Relaxed structures: Cmc21 WP2(010) on Pm-3n Mo3Si(100)

3 cells of WP2(010) on 2 of Mo3Si(100), with [001] along [010]; the film is strained by +2.7% and −1.8% in the plane and −0.2% along its normal. The learned potential PET-MAD placed the film on the substrate, for up to three pairs of terminations. DFT then relaxed up to 6 Å on each side of the interface, with the rest of the substrate held and the rest of the film rigid, and the same atoms of each slab alone.

The interface (30 Mo, 36 P, 10 Si and 18 W atoms), relaxed in r2SCAN+rVV10:
94
Lattice="4.8845 0 0 0 9.7689 0 0 0 40.96" pbc="T T F"
Si 2.441 2.441 6.726
Si 2.441 7.326 6.726
Mo 3.618 0 6.844
Mo 1.268 4.878 6.841
Mo 3.618 4.885 6.844
Mo 1.268 9.763 6.841
Mo 0 2.441 7.661
Mo 0 7.326 7.661
Si 0.002 0.002 9.089
Mo 2.443 1.226 9.1
Mo 2.443 3.661 9.099
Si 0.002 4.886 9.089
Mo 2.443 6.11 9.1
Mo 2.443 8.545 9.099
Mo 0 2.442 10.229
Mo 0 7.326 10.229
Mo 1.221 0 11.479
Mo 3.663 0 11.479
Si 2.442 2.442 11.479
Mo 1.221 4.884 11.479
Mo 3.663 4.884 11.479
Si 2.442 7.327 11.479
Mo 4.878 2.442 12.708
Mo 4.883 7.327 12.774
Mo 2.447 1.224 13.889
Mo 2.447 3.661 13.889
Si 0.019 4.905 13.895
Mo 2.457 6.095 13.865
Mo 2.457 8.558 13.865
Si 0.019 9.748 13.895
Mo 0.033 2.442 15.152
Mo 0.03 7.327 15.333
Mo 3.696 0 16.24
Si 2.503 2.442 16.247
Mo 3.696 4.885 16.24
Si 2.431 7.326 16.16
Mo 1.238 4.889 16.317
Mo 1.238 9.763 16.315
Mo 0.122 2.443 17.657
Mo 4.247 7.329 18.086
P 2.594 5.551 18.337
P 2.589 9.104 18.336
P 2.682 2.443 18.577
W 1.703 7.329 19.938
W 1.661 0.809 20.013
W 1.661 4.079 20.012
P 4.729 5.772 20.007
P 4.728 8.886 20.008
P 4.716 2.443 20.065
P 2.283 2.446 21.746
P 2.297 5.751 21.711
P 2.297 8.907 21.712
W 4.115 0.791 21.877
W 4.115 4.099 21.877
W 4.173 7.33 21.915
P 0.669 2.443 23.145
P 0.705 5.692 23.142
P 0.705 8.963 23.142
P 3.169 0.833 24.221
P 3.169 4.089 24.221
P 3.169 7.345 24.221
W 1.72 2.431 25.431
W 1.72 5.687 25.431
W 1.72 8.943 25.431
P 4.744 0.792 25.682
P 4.744 4.048 25.682
P 4.744 7.305 25.682
P 2.299 0.795 27.231
P 2.299 4.051 27.231
P 2.299 7.307 27.231
W 4.16 2.433 27.48
W 4.16 5.689 27.48
W 4.16 8.945 27.48
P 0.722 0.839 28.693
P 0.722 4.096 28.693
P 0.722 7.352 28.693
P 3.147 2.448 29.777
P 3.147 5.704 29.777
P 3.147 8.961 29.777
W 1.718 0.823 31.02
W 1.718 4.08 31.02
W 1.718 7.336 31.02
P 4.756 2.45 31.183
P 4.756 5.706 31.183
P 4.756 8.963 31.183
W 4.182 0.823 32.897
P 2.272 2.447 32.943
W 4.182 4.08 32.897
P 2.272 5.704 32.943
W 4.182 7.336 32.897
P 2.272 8.96 32.943
P 0.535 2.449 34.313
P 0.535 5.705 34.313
P 0.535 8.962 34.313

The strained slab of Cmc21 WP2(010) alone (36 P and 18 W atoms), relaxed in r2SCAN+rVV10:
54
Lattice="4.8845 0 0 0 9.7689 0 0 0 28.8" pbc="T T F"
P 3.051 2.444 6.521
P 3.051 5.7 6.521
P 3.051 8.956 6.521
W 1.759 0.816 7.895
W 1.759 4.072 7.895
W 1.759 7.328 7.895
P 4.712 2.443 7.991
P 4.712 5.699 7.991
P 4.712 8.955 7.991
P 2.281 2.444 9.654
P 2.281 5.7 9.654
P 2.281 8.957 9.654
W 4.146 0.816 9.845
W 4.146 4.072 9.845
W 4.146 7.329 9.845
P 0.706 2.442 11.091
P 0.706 5.699 11.091
P 0.706 8.955 11.091
P 3.178 0.831 12.165
P 3.178 4.087 12.165
P 3.178 7.343 12.165
W 1.728 2.429 13.375
W 1.728 5.685 13.375
W 1.728 8.941 13.375
P 4.753 0.79 13.626
P 4.753 4.046 13.626
P 4.753 7.303 13.626
P 2.308 0.792 15.175
P 2.308 4.049 15.175
P 2.308 7.305 15.175
W 4.168 2.43 15.424
W 4.168 5.687 15.424
W 4.168 8.943 15.424
P 0.731 0.837 16.636
P 0.731 4.093 16.636
P 0.731 7.35 16.636
P 3.156 2.446 17.72
P 3.156 5.702 17.72
P 3.156 8.959 17.72
W 1.727 0.821 18.964
W 1.727 4.078 18.964
W 1.727 7.334 18.964
P 4.765 2.448 19.127
P 4.765 5.704 19.127
P 4.765 8.96 19.127
W 4.191 0.821 20.84
W 4.191 4.078 20.84
W 4.191 7.334 20.84
P 2.281 2.445 20.887
P 2.281 5.702 20.887
P 2.281 8.958 20.887
P 0.544 2.447 22.257
P 0.544 5.703 22.257
P 0.544 8.96 22.257

The interface (30 Mo, 36 P, 10 Si and 18 W atoms), relaxed in r2SCAN+rVV10:
94
Lattice="4.8845 0 0 0 9.7689 0 0 0 43.2" pbc="T T F"
Mo 4.884 2.435 7.481
Mo 4.884 7.32 7.481
Si 0.001 0 8.494
Si 0.001 4.885 8.494
Mo 2.445 1.223 8.661
Mo 2.444 3.66 8.657
Mo 2.445 6.107 8.661
Mo 2.444 8.544 8.657
Mo 0.002 2.442 9.799
Mo 0.002 7.326 9.799
Mo 1.216 0.001 11.031
Mo 3.668 -0.001 11.03
Si 2.444 2.445 11.035
Mo 1.216 4.885 11.031
Mo 3.668 4.884 11.03
Si 2.444 7.33 11.035
Mo 0.001 2.44 12.268
Mo 0.001 7.325 12.268
Si 0 0 13.465
Mo 2.442 1.221 13.465
Mo 2.442 3.663 13.465
Si 0 4.884 13.465
Mo 2.442 6.106 13.465
Mo 2.442 8.548 13.465
Mo 0 2.439 14.78
Mo 0.004 7.322 14.756
Mo 1.208 4.877 15.82
Mo 1.243 -0.001 15.855
Mo 3.668 0.006 15.879
Si 2.446 2.413 15.902
Mo 3.638 4.872 15.857
Si 2.449 7.317 15.867
Mo 0.027 2.438 17.326
Mo 0.004 7.337 17.256
Si 0.068 4.896 18.143
Mo 2.425 3.704 18.195
Mo 2.455 6.101 18.25
Mo 2.409 8.528 18.192
Si 0.071 9.761 18.188
Mo 2.414 1.209 18.377
P 3.554 2.799 20.102
P 3.545 9.42 20.155
P 3.657 6.143 20.253
W 2.22 1.246 21.414
P 0.394 2.882 21.408
W 2.257 4.49 21.354
W 2.251 7.751 21.383
P 0.47 6.123 21.498
P 0.399 9.369 21.458
P 2.821 2.881 23.134
P 2.842 6.121 23.137
P 2.82 9.373 23.147
W 4.681 1.244 23.304
W 4.697 4.493 23.315
W 4.697 7.755 23.33
P 1.237 2.867 24.563
P 1.249 6.118 24.569
P 1.231 9.382 24.572
P 3.709 1.255 25.64
P 3.709 4.512 25.64
P 3.709 7.768 25.64
W 2.26 2.854 26.85
W 2.26 6.11 26.85
W 2.26 9.366 26.85
P 0.401 1.215 27.101
P 0.401 4.471 27.101
P 0.401 7.727 27.101
P 2.84 1.217 28.65
P 2.84 4.474 28.65
P 2.84 7.73 28.65
W 4.7 2.855 28.899
W 4.7 6.112 28.899
W 4.7 9.368 28.899
P 1.262 1.262 30.112
P 1.262 4.518 30.112
P 1.262 7.775 30.112
P 3.688 2.871 31.196
P 3.688 6.127 31.196
P 3.688 9.383 31.196
W 2.259 1.246 32.439
W 2.259 4.503 32.439
W 2.259 7.759 32.439
P 0.412 2.873 32.602
P 0.412 6.129 32.602
P 0.412 9.385 32.602
W 4.723 1.246 34.316
W 4.723 4.502 34.316
W 4.723 7.759 34.316
P 2.813 2.87 34.362
P 2.813 6.127 34.362
P 2.813 9.383 34.362
P 1.076 2.872 35.732
P 1.076 6.128 35.732
P 1.076 9.384 35.732
